Relaxed structures: amorphous Co38Fe38B24

A learned potential made each cell by melting and quenching, and DFT then relaxed it at 0 K.

A cell of the glass, with its volume free (24 B, 38 Co and 38 Fe atoms), relaxed in r2SCAN:
100
Lattice="9.9715 0 0 0 9.9715 0 0 0 9.9715" pbc="T T T"
Fe 2.385 9.267 0.057
Fe 9.21 9.851 0.139
Co 2.278 2.471 0.345
B 4.182 7.84 0.26
Co 5.04 0.023 0.445
B 4.367 1.996 0.413
B 7.548 3.36 0.378
B 7.073 9.316 0.375
B 3.312 4.625 0.461
Co 8.61 7.141 0.666
Co 6.179 7.65 0.685
Fe 5.465 3.724 0.843
Fe 2.47 6.595 0.781
Fe 7.176 1.347 1.022
Co 7.065 5.406 1.114
B 1.108 0.626 1.215
Fe 9.535 2.447 1.158
B 0.398 6.279 1.169
Co 1.318 4.392 1.319
Co 4.62 5.976 1.403
Co 0.689 8.45 1.605
Co 3.294 0.931 1.821
Co 8.067 8.874 2.117
Fe 3.445 8.394 2.227
Co 7.467 3.371 2.434
Co 3.533 3.868 2.357
Co 9.261 4.961 2.481
Fe 5.892 9.622 2.527
B 9.408 7.042 2.578
B 5.66 7.216 2.581
Co 9.53 0.545 2.769
Fe 1.441 2.046 2.814
Fe 5.211 2.197 2.802
B 1.638 9.744 2.883
Fe 1.406 6.519 3.014
Fe 5.94 5.023 3.229
Fe 3.725 6.308 3.414
Co 7.568 6.877 3.403
Fe 7.44 1.352 3.552
Fe 1.615 4.216 3.766
Co 9.816 8.418 3.97
Co 3.458 9.953 3.982
B 7.964 4.486 4.058
Co 3.275 2.246 4.249
Fe 9.41 2.853 4.204
Co 5.194 8.312 4.227
Co 7.593 9.272 4.53
Fe 9.617 5.796 4.732
Fe 4.349 4.245 4.76
Fe 2.2 8.233 4.832
Fe 0.965 0.487 4.86
Co 6.547 3.185 4.899
Co 5.379 0.741 5.026
B 8.939 0.854 4.986
B 1.416 2.558 5.146
Co 2.402 5.803 5.158
B 6.721 7.457 5.24
Co 7.181 5.573 5.464
Co 4.871 6.532 5.525
B 2.724 3.555 5.798
B 0.383 8.556 5.92
Co 8.561 7.56 5.978
Co 0.833 4.325 6.225
Fe 2.808 1.043 6.252
Fe 7.299 1.328 6.31
Fe 8.421 3.827 6.391
B 3.082 7.19 6.463
Co 3.986 8.981 6.508
Co 0.032 1.954 6.594
Co 4.618 2.514 6.614
Co 6.428 8.954 6.562
Fe 1.114 6.714 6.848
Co 5.554 4.647 6.884
B 6.666 3.072 7.111
Fe 9.022 9.889 7.071
Fe 3.304 5.117 7.181
B 5.283 0.556 7.278
Co 6.563 6.687 7.433
B 4.577 7.023 7.377
B 9.715 8.02 7.523
Fe 1.554 9.3 7.506
Fe 2.036 2.843 7.743
Fe 8.956 5.844 7.692
B 9.915 3.838 7.948
Fe 2.921 7.433 8.515
Co 7.05 0.274 8.58
Fe 3.628 0.929 8.606
Fe 7.972 8.134 8.599
Co 5.184 8.591 8.578
Fe 8.529 2.266 8.678
Co 7.001 4.406 8.685
Fe 5.875 2.16 8.832
Co 4.007 3.553 8.888
Fe 1.576 5.065 8.888
Co 0.852 1.078 8.985
Fe 4.933 5.886 9.137
B 7.24 6.308 9.31
Fe 0.585 7.425 9.283
B 0.582 3.166 9.401
Fe 9.169 4.741 9.893

A cell of the glass, with its volume free (24 B, 38 Co and 38 Fe atoms), relaxed in r2SCAN:
100
Lattice="9.9633 0 0 0 9.9633 0 0 0 9.9633" pbc="T T T"
Co 0.923 2.77 0.039
Fe 8.035 5.053 0.287
B 0.482 4.86 0.359
B 7.364 9.281 0.605
Fe 3.039 1.02 0.777
Fe 5.624 0.97 0.797
B 2.824 3.128 0.799
Fe 1.945 6.549 0.854
B 4.266 9.279 0.909
Fe 8.113 1.203 0.95
B 0.416 8.118 1.127
Fe 6.586 3.38 1.155
Fe 7.294 7.164 1.202
Co 4.502 7.202 1.404
Co 0.491 0.741 1.469
Co 4.092 4.901 1.45
Fe 9.181 3.341 1.64
B 6.089 5.441 1.558
Co 2.446 8.74 1.695
Fe 9.736 6.114 1.948
B 1.846 2.248 2.023
Co 1.62 4.316 1.972
Fe 8.804 9.083 2.16
Fe 6.136 8.986 2.327
Co 4.06 2.654 2.389
B 2.073 0.499 2.673
Co 7.741 5.224 2.732
Co 6.608 1.664 2.876
Fe 4.227 0.235 2.975
B 8.824 1.386 2.967
Fe 0.701 7.943 3.233
B 4.117 8.109 3.222
Fe 2.732 6.488 3.254
B 9.869 4.548 3.39
B 3.893 4.759 3.441
Co 0.478 2.617 3.508
Fe 5.813 3.887 3.497
Fe 5.448 6.366 3.457
Co 7.786 7.5 3.596
Co 0.39 0.274 3.922
Co 8.149 3.257 3.919
Co 7.827 9.938 4.143
Fe 2.62 1.69 4.151
B 4.832 1.888 4.241
Co 2.526 9.049 4.311
B 5.896 0.525 4.374
B 3.94 3.338 4.382
Fe 2.063 4.36 4.379
Co 9.505 6.295 4.464
Fe 5.714 8.499 4.659
Fe 7.193 5.243 5.071
Co 3.77 7.398 5.257
Co 6.605 2.176 5.404
B 1.189 2.553 5.425
Co 9.071 1.663 5.507
Co 0.005 4.223 5.508
Co 4.442 4.984 5.498
Fe 9.461 8.754 5.524
Co 4.339 0.299 5.716
B 5.59 6.706 5.751
Co 1.494 6.836 5.753
Co 7.445 7.539 5.995
Fe 1.504 0.516 6.086
Co 3.204 2.63 6.199
B 5.913 3.78 6.397
Fe 6.998 9.935 6.355
Fe 8.114 3.734 6.731
Fe 2.006 4.613 6.872
Fe 9.301 6.355 6.92
Co 2.86 8.715 7.041
Co 6.3 5.623 7.237
B 3.155 0.848 7.277
B 7.521 1.82 7.287
Co 5.356 8.249 7.281
Co 0.685 2.483 7.395
Co 5.266 1.858 7.455
Co 3.845 6.41 7.495
Fe 9.248 0.545 7.567
Co 0.584 8.451 7.58
B 8.491 8.554 7.553
Fe 4.319 4.171 7.754
B 8.016 5.205 8.266
Co 1.696 6.553 8.253
Co 0.028 4.538 8.362
Fe 2.776 2.42 8.538
Fe 6.522 3.533 8.571
Co 7.421 7.231 8.599
Fe 7.022 0.34 8.725
Fe 4.311 0.161 8.774
Fe 1.641 0.243 8.918
Fe 8.555 2.649 9.015
Co 3.352 8.025 9.342
Co 2.518 4.66 9.45
B 9.792 1.126 9.498
Fe 5.364 5.775 9.504
Fe 9.598 6.732 9.492
B 1.292 8.205 9.561
Co 9.181 9.109 9.632
Fe 5.742 8.409 9.716
Fe 4.63 2.997 9.858

A cell of the glass, with its volume free (24 B, 38 Co and 38 Fe atoms), relaxed in r2SCAN:
100
Lattice="9.9893 0 0 0 9.9893 0 0 0 9.9893" pbc="T T T"
Fe 6.947 2.088 0.107
Fe 5.59 6.07 0.097
Fe 8.782 0.506 0.432
Co 2.355 3.967 0.361
Fe 1.952 7.641 0.468
Co 1.179 9.844 0.477
Fe 8.24 5.988 0.575
Fe 4.536 2.294 0.852
Co 8.831 3.416 1.006
Co 4.493 8.013 1.21
Co 9.63 8.128 1.157
Fe 7.142 8.153 1.161
Fe 6.039 0.311 1.264
Co 2.325 1.663 1.292
B 0.77 3.382 1.381
Fe 6.322 4.236 1.36
Co 3.632 5.627 1.417
Fe 0.741 5.687 1.778
B 7.763 1.477 2.095
Fe 0.039 1.658 2.299
B 8.079 4.963 2.298
B 5.65 8.829 2.537
B 7.767 3.194 2.606
Fe 5.97 6.337 2.598
B 3.663 2.251 2.717
Fe 1.284 9.541 2.734
Fe 3.763 0.116 2.781
Fe 5.885 2.31 2.839
Fe 2.7 7.511 2.754
B 0.516 7.593 2.829
Co 8.469 9.603 2.824
Co 1.983 3.384 2.956
B 2.55 5.26 3.144
Co 8.566 6.874 3.072
Fe 4.42 4.167 3.192
B 6.944 8.132 3.434
Fe 9.642 4.195 3.505
Co 6.166 0.342 3.938
Co 7.203 4.444 4.045
B 9.913 0.639 4.086
Co 8.242 1.89 4.114
Fe 1.194 6.28 4.292
Co 3.904 6.283 4.294
Co 4.925 8.327 4.262
Fe 0.113 8.61 4.647
Fe 3.956 2.011 4.675
Co 1.867 0.581 4.935
Co 6.496 6.641 4.932
B 4.078 0.006 4.959
Fe 0.64 2.625 5.044
Co 2.583 4.248 5.116
Fe 7.746 8.947 5.136
Fe 2.651 8.325 5.247
Fe 6.195 2.642 5.357
B 8.639 3.473 5.396
Co 8.863 6.653 5.412
Fe 5.123 4.815 5.522
B 7.282 0.933 5.729
Fe 9.321 0.687 6.07
B 2.505 2.402 6.057
Fe 0.368 4.934 6.059
Co 5.663 9.86 6.304
Co 7.633 4.825 6.436
B 0.969 9.355 6.401
Co 4.669 7.62 6.541
Fe 2.969 6.025 6.627
Co 0.866 7.309 6.654
B 9.161 8.514 6.696
Co 3.481 0.681 6.889
Co 4.17 3.2 6.95
Fe 7.185 7.506 6.981
B 6.08 3.824 7.171
Fe 1.231 1.391 7.279
Co 9.486 3.271 7.376
Co 7.326 2.263 7.478
Co 1.842 3.767 7.623
Co 5.571 5.755 7.689
Co 7.706 9.85 7.671
Fe 9.127 6.192 7.934
Fe 2.341 8.72 7.949
B 4.392 9.14 7.892
B 9.167 1.34 8.136
Fe 0.14 9.484 8.385
Fe 5.407 1 8.546
Co 1.581 6.171 8.571
Co 3.606 4.957 8.786
B 7.145 6.532 8.828
B 2.074 0.628 8.92
Co 3.186 2.235 8.897
Fe 7.518 4.402 8.857
Co 3.808 7.27 8.938
Co 5.913 8.341 8.873
B 8.698 2.675 9.148
Co 5.36 3.522 9.051
Co 8.394 8.1 9.113
Fe 0.182 4.544 9.445
Co 0.638 2.122 9.561
B 7.045 9.802 9.554
B 0.071 6.703 9.82
Fe 3.714 9.825 9.909

A cell of the glass, with its volume free (24 B, 38 Co and 38 Fe atoms), relaxed in r2SCAN:
100
Lattice="9.9531 0 0 0 9.9531 0 0 0 9.9531" pbc="T T T"
B 2.485 0.448 0.031
B 8.83 0.945 0.153
B 5.163 6.886 0.201
B 0.645 0.574 0.292
B 4.074 3.672 0.354
Co 3.44 5.723 0.412
Fe 3.442 8.202 0.367
B 9.888 6.332 0.514
Fe 0.225 2.756 0.58
Co 4.402 0.48 0.742
Co 8.251 5.119 0.703
Fe 5.774 4.921 0.792
Co 9.356 8.857 0.916
Fe 6.924 0.14 1.002
Co 7.737 2.508 0.973
Co 2.529 2.305 1.059
Fe 7.256 7.448 1.104
Co 1.133 4.86 1.284
B 5.373 8.474 1.268
Fe 1.449 7.383 1.476
Fe 5.338 2.569 2.043
Fe 1.817 9.839 1.964
B 7.014 4.018 2.061
Fe 9.404 1.008 2.257
B 2.688 6.021 2.307
Co 4.699 6.696 2.268
Fe 3.405 4.11 2.359
Fe 9.441 6.403 2.527
B 5.307 0.469 2.578
Fe 9.15 3.844 2.636
B 8.18 9.164 2.601
Fe 3.907 8.928 2.714
Fe 7.089 5.854 2.963
Co 1.3 2.69 3.1
Co 7.094 1.032 3.245
Co 6.342 8.518 3.157
Fe 3.334 1.416 3.263
Fe 0.124 8.592 3.385
B 8.136 7.585 3.549
Fe 2.347 7.578 3.7
Co 7.102 3.284 3.849
Co 5.222 4.721 3.772
Co 1.228 5.34 3.766
B 3.414 5.739 3.955
Fe 0.997 0.577 4.433
Co 9.1 2.143 4.384
B 2.863 9.603 4.432
Co 4.991 0.032 4.565
Co 4.719 7.278 4.591
Fe 4.966 2.52 4.742
B 0.473 3.726 4.737
Fe 2.8 3.743 4.714
Co 8.752 4.95 4.678
Fe 8.075 9.328 4.745
Co 9.623 7.05 5.101
Co 7.034 6.681 5.173
B 1.454 8.498 5.291
B 6.157 8.561 5.401
Co 6.995 1.492 5.611
Co 2.482 6.458 5.795
B 9.801 9.025 5.832
Co 3.35 1.174 6.004
Co 1.154 2.312 5.998
Fe 4.514 5.249 5.997
Co 6.68 4.033 6.067
Co 3.418 8.627 6.121
Fe 9.109 0.93 6.506
Fe 8.972 3.473 6.487
Fe 0.918 4.924 6.537
Co 1.442 9.877 6.841
Co 5.507 9.847 6.888
Fe 2.991 3.388 7.027
Co 8.466 5.845 6.995
Co 5.497 7.428 6.977
Fe 7.802 8.387 7.038
B 6.385 5.688 7.103
Fe 5.341 2.322 7.238
Fe 0.694 7.553 7.191
B 7.429 2.398 7.336
B 2.849 5.415 7.603
B 0.714 3.208 7.844
Co 3.553 7.208 8.142
Co 3.489 9.766 8.267
Fe 4.771 4.706 8.389
Fe 7.22 0.652 8.487
Co 1.424 1.504 8.532
Fe 7.25 4.161 8.542
Fe 9.423 9.664 8.477
Co 8.961 2.312 8.595
B 5.226 0.73 8.805
Fe 9.658 4.792 8.813
Co 6.806 6.518 8.892
Fe 3.649 2.097 8.961
Co 9.096 7.237 8.967
Fe 1.565 6.372 9.075
Fe 5.682 8.665 9.121
Fe 2.163 4.045 9.152
Co 1.449 8.792 9.235
B 7.729 8.659 9.311
Co 5.822 2.519 9.655
